Relaxed crystal structures

KBeSb (P4/nmm), relaxed in r2SCAN+rVV10:
{"group": "P4/nmm", "origin": 2, "cell": {"a": 4.351, "c": 8.014}, "sites": [["K", "2c", 0.25, 0.25, 0.3443], ["Be", "2a", 0.75, 0.25, 0], ["Sb", "2c", 0.25, 0.25, 0.825]]}

CsMgBi (Pnma), relaxed in r2SCAN+rVV10:
{"group": "Pnma", "cell": {"a": 9.428, "b": 5.32, "c": 8.44}, "sites": [["Cs", "4c", -0.0097, 0.25, 0.6526], ["Mg", "4c", 0.142, 0.25, 0.0763], ["Bi", "4c", 0.323, 0.25, 0.39]]}
